Relaxed structures from a DFT study of these cases:
- an O vacancy with added 2 H near the interface of amorphous SiO2 on amorphous InGaZnO4 (model 2)
- an O vacancy near the interface of amorphous SiO2 on amorphous InGaZnO4 (model 2)

They can include metastable forms and reference structures, such as a clean host or a free molecule. Learned potentials proposed many of the starting structures, and made any amorphous part.

A periodic cell (Ga20H2In20O149Si35Zn20), relaxed in HSE06:
246
Lattice="11 0 0 0 11 0 0 0 26.7144" pbc="T T T"
O 6.945 1.409 0.102
In 8.349 5.685 0.056
In 10.998 9.044 0.077
O 3.53 9.071 0.108
Zn 9.011 1.149 0.202
O 7.228 3.898 0.531
Zn 10.706 3.514 0.626
O 6.749 6.878 0.747
Zn 5.873 0.11 0.924
O 6.804 9.442 0.91
O 9.745 10.557 0.981
Ga 2.55 10.535 1.111
Zn 2.684 7.579 1.216
O 9.781 7.863 1.347
O 9.49 2.392 1.744
Zn 2.335 2.583 1.74
O 3.988 6.278 1.711
O 4.236 0.025 1.801
O 1.473 9.18 1.808
O 0.978 4.078 2.035
O 9.061 5.329 2.061
O 1.637 0.864 2.16
Zn 10.725 6.545 2.338
In 8.507 9.24 2.265
Zn 10.556 0.757 2.431
In 7.902 3.43 2.597
In 5.75 6.668 2.596
O 1.51 6.841 2.937
O 3.518 3.362 2.974
In 2.871 5.283 3.204
O 6.604 2.027 3.392
O 7.478 7.649 3.456
Ga 4.562 10.278 3.485
O 8.93 10.822 3.534
O 6.765 5.08 3.642
Ga 1.643 8.597 3.636
O 3.537 8.774 3.733
In 0.092 3.635 3.846
Ga 8.503 5.987 3.805
O 6.358 10.201 3.779
Zn 4.803 2.413 4.026
O 0.154 1.655 4.225
Zn 1.91 0.831 4.269
Ga 7.361 0.673 4.423
O 9.154 4.056 4.378
O 4.45 6.278 4.424
O 10.085 6.698 4.408
O 3.859 0.637 4.513
O 0.922 10.015 4.616
Zn 10.088 0.112 5.144
O 1.551 4.666 5.09
Zn 6.887 8.691 5.122
Ga 5.742 5.154 5.327
Ga 3.718 7.731 5.466
O 1.789 7.793 5.545
O 8.618 1.344 5.648
O 4.566 3.676 5.591
O 5.031 9.021 5.979
Ga 2.774 3.643 6.144
In 0.252 6.362 6.114
O 6.638 6.728 6.136
O 8.311 9.573 6.111
O 6.164 0.971 6.26
O 2.346 1.837 6.275
In 9.013 3.245 6.39
O 7.049 4.227 6.402
In 4.31 0.073 6.53
Ga 1.098 9.499 6.465
O 0.002 10.992 6.916
O 3.949 6.703 7.048
O 9.55 5.315 7.085
Zn 7.853 0.388 7.289
Zn 6.156 2.698 7.277
Ga 7.738 5.796 7.316
O 2.697 9.894 7.275
Ga 0.883 1.513 7.409
O 10.859 3.029 7.382
O 10.874 8.344 7.449
Zn 5.556 7.747 7.499
Ga 9.051 8.843 7.583
O 2.808 4.138 7.9
O 8.043 2.281 8.133
O 1.046 6.11 8.173
O 8.22 7.393 8.337
Ga 2.948 5.971 8.375
O 4.402 0.62 8.605
Zn 10.922 4.54 8.603
O 8.368 10.119 8.792
Zn 3.316 2.531 8.892
O 5.389 3.078 9.005
O 1.636 1.482 9.089
O 7.166 5.27 9.057
O 5.422 8.749 9.059
Ga 0.641 7.827 9.235
In 3.546 9.704 9.182
O 2.547 7.752 9.566
Ga 8.593 2.703 9.814
O 4.135 5.763 9.828
Ga 8.686 6.192 9.815
Ga 5.631 4.666 9.907
Zn 9.812 10.582 10.04
O 9.477 4.397 10.129
O 0.472 9.572 10.066
O 9.947 1.516 10.187
O 10.303 7.078 10.238
In 7.024 8.982 10.3
In 5.279 1.36 10.409
Ga 0.676 1.995 10.542
O 3.701 2.646 10.87
O 1.04 3.789 10.91
O 7.343 2.154 11.099
O 3.462 10.549 11.068
Ga 3.661 7.069 11.163
O 7.853 7.152 11.168
O 6.081 10.648 11.298
O 8.703 9.746 11.537
Ga 2.736 3.893 11.709
O 5.921 4.755 11.726
In 1.549 10.103 11.755
Zn 10.576 4.679 11.922
O 5.265 7.865 11.88
O 0.903 1.091 12.114
In 9.64 7.951 12.239
O 2.975 5.666 12.277
O 2.677 8.251 12.311
In 7.607 0.406 12.443
Zn 6.891 3.39 12.667
In 6.67 6.422 12.749
O 10.761 6.316 12.845
In 4.368 9.633 12.76
Zn 1.43 7.065 13.238
O 0.285 9.051 13.318
O 6.172 1.829 13.493
O 2.589 3.413 13.483
O 8.064 4.715 13.531
O 10.323 3.44 13.614
O 8.156 7.572 13.819
O 2.41 10.493 13.801
O 8.94 0.697 13.873
In 0.943 2.099 13.899
O 5.577 10.471 14.175
In 3.426 5.09 14.304
O 5.27 6.191 14.374
Si 1.113 9.858 14.493
Si 9.147 4.063 14.57
Si 5.6 0.978 14.755
O 0.132 0.056 15.008
O 4.153 1.527 15.242
O 2.177 6.519 15.173
Si 9.495 10.971 15.165
O 8.27 3 15.428
Si 8.174 8.082 15.351
O 8.947 9.481 15.355
O 4.058 8.238 15.552
O 9.823 4.972 15.746
Si 5.303 7.206 15.663
O 1.626 2.392 15.755
O 6.612 8.094 15.801
O 1.449 8.929 15.761
O 6.579 1.122 16.052
Si 2.565 7.822 16.084
Si 3.151 2.379 16.152
O 3.813 3.968 16.176
O 9.159 0.777 16.517
Si 7.954 1.844 16.502
O 8.896 7.214 16.485
O 5.063 6.173 16.886
Si 9.351 5.79 17.062
Si 4.585 4.737 17.432
O 3.195 1.937 17.696
O 2.687 7.746 17.69
O 8.122 5.07 17.834
O 5.821 3.861 17.893
O 7.914 2.433 18.006
O 10.494 6.046 18.163
O 0.821 0.719 18.357
H 5.117 8.172 18.373
Si 7.322 3.842 18.503
O 3.583 4.964 18.647
Si 2.022 1.759 18.786
Si 3.743 8.187 18.872
O 1.39 3.171 19.236
O 9.905 9.715 19.221
O 3.511 9.672 19.437
Si 10.995 10.905 19.502
Si 10.885 6.395 19.704
H 1.173 7.064 19.686
O 2.823 1.134 20.045
O 7.295 3.936 20.108
O 3.518 7.145 20.095
Si 3.707 5.547 20.164
O 10.182 1.03 20.361
O 9.823 7.392 20.442
O 1.154 10.174 20.39
O 0.005 4.989 20.528
Si 2.707 10.589 20.488
Si 9.383 8.934 20.588
Si 1.233 3.939 20.653
O 5.172 5.302 20.744
O 2.57 4.795 21.009
O 7.794 8.999 20.958
Si 6.427 4.508 21.355
O 7.914 0.494 21.79
Si 9.538 0.517 21.76
O 1.062 2.816 21.796
O 9.96 9.91 21.805
O 3.233 10.496 21.987
O 5.833 3.293 22.234
O 7.305 5.513 22.233
O 5.728 9.924 22.245
Si 7.325 10.007 22.172
O 10.11 1.459 22.931
Si 4.474 10.616 22.99
Si 0.504 2.249 23.187
O 4.928 1.113 23.363
O 9.583 4.985 23.403
O 8.812 7.402 23.368
Si 8.233 5.888 23.503
Si 5.304 2.652 23.598
O 7.905 9.749 23.672
O 1.43 1.234 24.056
O 3.939 3.351 24.173
O 0.449 3.484 24.203
O 0.917 6.004 24.284
O 4.001 9.899 24.342
Si 8.891 8.663 24.379
Si 10.752 4.892 24.488
O 6.454 2.846 24.733
O 3.197 7.371 24.77
O 7.514 5.645 24.898
O 10.328 9.149 24.85
Si 2.049 6.39 25.373
Si 4.021 8.649 25.353
O 5.585 8.255 25.474
Si 1.218 1.29 25.674
Si 3.46 3.539 25.703
O 8.168 8.194 25.779
O 2.775 4.986 25.885
O 10.205 4.897 26.034
O 10.793 1.844 26.188
O 2.372 2.403 26.266
O 1.549 10.835 26.276
Si 6.35 2.879 26.354
Si 6.758 8.217 26.548
O 4.754 3.179 26.649
O 1.316 7.156 26.588

A periodic cell (Ga20H2In20O149Si35Zn20, charge +1, net moment 1 μB), relaxed in HSE06:
246
Lattice="11 0 0 0 11 0 0 0 26.7144" pbc="T T T"
In 8.342 5.671 0.044
O 6.94 1.395 0.106
In 0.057 8.993 0.066
O 3.523 9.072 0.097
Zn 8.975 1.157 0.225
O 7.218 3.88 0.533
Zn 10.656 3.5 0.62
O 6.758 6.87 0.754
Zn 5.868 0.089 0.904
O 6.775 9.409 0.918
O 9.719 10.545 1.044
Ga 2.57 10.538 1.109
Zn 2.704 7.579 1.212
O 9.812 7.789 1.274
Zn 2.28 2.638 1.674
O 3.987 6.266 1.711
O 4.254 0.006 1.816
O 9.472 2.357 1.763
O 1.474 9.195 1.808
O 0.905 4.113 2.022
O 9.037 5.312 2.061
O 1.669 0.89 2.152
In 8.483 9.075 2.205
Zn 10.751 6.466 2.295
Zn 10.662 0.778 2.404
In 7.892 3.421 2.598
In 5.747 6.646 2.593
O 1.513 6.861 2.922
O 3.428 3.393 2.951
In 2.867 5.323 3.24
O 6.526 2.097 3.424
O 9.197 10.637 3.362
O 7.469 7.643 3.464
Ga 4.598 10.278 3.502
Ga 1.652 8.606 3.637
O 6.765 5.081 3.651
O 3.557 8.785 3.729
Ga 8.509 5.96 3.813
O 6.422 10.279 3.815
In 0.101 3.637 3.861
Zn 4.708 2.479 3.981
O 0.16 1.65 4.22
Zn 1.929 0.844 4.281
O 9.148 4.031 4.372
O 4.458 6.298 4.425
O 10.098 6.669 4.385
O 3.893 0.651 4.518
Ga 7.06 0.828 4.64
O 0.958 10.035 4.624
Zn 10.087 0.077 5.129
O 1.55 4.673 5.095
Zn 6.913 8.706 5.136
Ga 5.738 5.163 5.332
O 8.597 1.298 5.545
O 1.798 7.798 5.529
Ga 3.731 7.755 5.472
O 4.54 3.702 5.57
O 5.049 9.058 5.968
In 0.254 6.369 6.115
O 6.645 6.732 6.13
O 8.394 9.583 6.057
Ga 2.766 3.654 6.163
O 6.144 0.999 6.326
O 2.363 1.83 6.278
In 9.022 3.234 6.368
O 7.048 4.216 6.393
Ga 1.1 9.499 6.468
In 4.249 0.112 6.56
O 10.994 0.001 6.9
O 3.958 6.721 7.045
O 9.551 5.303 7.058
Zn 7.922 0.392 7.326
Zn 6.175 2.742 7.347
O 10.874 3.032 7.336
Ga 7.748 5.794 7.308
O 2.691 9.884 7.289
Ga 0.886 1.51 7.412
O 10.886 8.341 7.436
Zn 5.568 7.758 7.499
Ga 9.066 8.836 7.574
O 2.823 4.151 7.91
O 8.074 2.271 8.104
O 1.048 6.106 8.161
O 8.229 7.386 8.312
Ga 2.956 5.995 8.383
O 4.391 0.631 8.615
Zn 10.928 4.532 8.597
O 8.383 10.11 8.77
Zn 3.311 2.549 8.918
O 5.392 3.081 9.043
O 7.174 5.261 9.043
O 5.433 8.77 9.048
O 1.635 1.494 9.085
Ga 0.647 7.827 9.24
In 3.55 9.701 9.201
O 2.55 7.745 9.558
Ga 8.6 2.696 9.815
O 4.159 5.785 9.822
Ga 8.691 6.189 9.809
Ga 5.644 4.681 9.925
O 9.485 4.388 10.105
O 0.481 9.573 10.061
Zn 9.806 10.566 10.053
O 9.955 1.504 10.153
O 10.299 7.082 10.224
In 5.255 1.356 10.448
In 6.986 8.957 10.354
Ga 0.675 1.992 10.548
O 3.683 2.644 10.884
O 1.036 3.789 10.901
O 7.349 2.151 11.091
O 3.468 10.555 11.078
Ga 3.679 7.065 11.178
O 7.856 7.133 11.168
O 6.077 10.652 11.308
O 8.69 9.735 11.531
Ga 2.722 3.895 11.724
O 5.93 4.757 11.736
In 1.549 10.105 11.76
Zn 10.581 4.673 11.93
O 5.288 7.881 11.872
O 0.897 1.091 12.118
In 9.643 7.948 12.244
O 2.991 5.664 12.28
O 2.689 8.248 12.307
In 7.598 0.401 12.461
Zn 6.906 3.389 12.671
O 10.775 6.319 12.827
In 6.685 6.415 12.77
In 4.356 9.63 12.792
Zn 1.439 7.066 13.25
O 0.292 9.05 13.314
O 6.166 1.835 13.486
O 2.571 3.418 13.491
O 8.075 4.722 13.524
O 10.325 3.445 13.611
O 8.164 7.579 13.82
O 2.416 10.485 13.801
O 8.956 0.706 13.861
In 0.934 2.096 13.913
O 5.594 10.479 14.174
In 3.428 5.084 14.319
O 5.268 6.197 14.372
Si 1.115 9.856 14.496
Si 9.152 4.072 14.572
Si 5.603 0.987 14.759
O 0.136 0.059 15.002
O 4.152 1.525 15.242
O 2.18 6.524 15.169
Si 9.497 10.981 15.162
O 8.941 9.494 15.347
O 8.271 3.009 15.422
Si 8.178 8.09 15.355
O 4.059 8.244 15.544
O 9.829 4.983 15.742
Si 5.303 7.209 15.665
O 1.628 2.386 15.764
O 6.616 8.091 15.8
O 1.447 8.928 15.763
O 6.585 1.136 16.05
Si 2.568 7.824 16.087
Si 3.152 2.374 16.162
O 3.814 3.964 16.181
O 9.165 0.791 16.511
Si 7.96 1.859 16.504
O 8.912 7.228 16.483
O 5.052 6.175 16.883
Si 9.358 5.801 17.061
Si 4.585 4.739 17.438
O 3.2 1.932 17.704
O 2.693 7.748 17.69
O 8.123 5.085 17.825
O 5.827 3.869 17.895
O 7.924 2.449 18.006
O 10.502 6.048 18.163
O 0.823 0.714 18.358
H 5.119 8.17 18.382
Si 7.329 3.859 18.502
O 3.584 4.963 18.653
Si 2.022 1.755 18.792
Si 3.744 8.187 18.878
O 1.388 3.167 19.242
O 9.902 9.712 19.22
O 3.509 9.671 19.442
Si 10.993 10.901 19.5
Si 10.888 6.395 19.706
H 1.175 7.065 19.693
O 2.817 1.132 20.055
O 7.305 3.962 20.107
O 3.512 7.145 20.099
Si 3.704 5.548 20.169
O 10.179 1.027 20.358
O 9.822 7.387 20.446
O 1.147 10.17 20.393
O 0.004 4.988 20.531
Si 2.7 10.584 20.491
Si 9.38 8.929 20.585
Si 1.232 3.939 20.655
O 5.168 5.309 20.755
O 2.57 4.791 21.015
O 7.79 8.986 20.955
Si 6.435 4.529 21.353
O 7.902 0.488 21.779
Si 9.526 0.514 21.75
O 1.056 2.822 21.807
O 9.949 9.907 21.807
O 3.22 10.492 21.995
O 5.857 3.308 22.239
O 7.306 5.545 22.232
O 5.719 9.911 22.235
Si 7.316 10 22.157
O 10.091 1.455 22.927
Si 4.474 10.615 22.977
Si 0.486 2.239 23.182
O 4.939 1.111 23.345
O 9.57 4.973 23.407
O 8.853 7.405 23.399
Si 8.236 5.901 23.502
Si 5.313 2.649 23.584
O 7.888 9.746 23.665
O 1.403 1.216 24.058
O 3.94 3.337 24.164
O 0.427 3.458 24.225
O 0.906 5.986 24.29
O 4.011 9.911 24.346
Si 8.882 8.684 24.387
Si 10.74 4.875 24.486
O 6.452 2.837 24.736
O 3.174 7.378 24.751
O 7.505 5.664 24.895
O 10.298 9.214 24.894
Si 4.006 8.649 25.335
Si 2.051 6.375 25.36
O 5.56 8.219 25.469
Si 1.195 1.275 25.67
Si 3.456 3.525 25.687
O 8.149 8.216 25.783
O 2.785 4.979 25.876
O 10.193 4.885 26.036
O 10.767 1.805 26.218
O 2.345 2.404 26.257
O 1.534 10.826 26.291
Si 6.338 2.866 26.35
Si 6.734 8.195 26.533
O 4.74 3.152 26.647
O 1.331 7.142 26.588
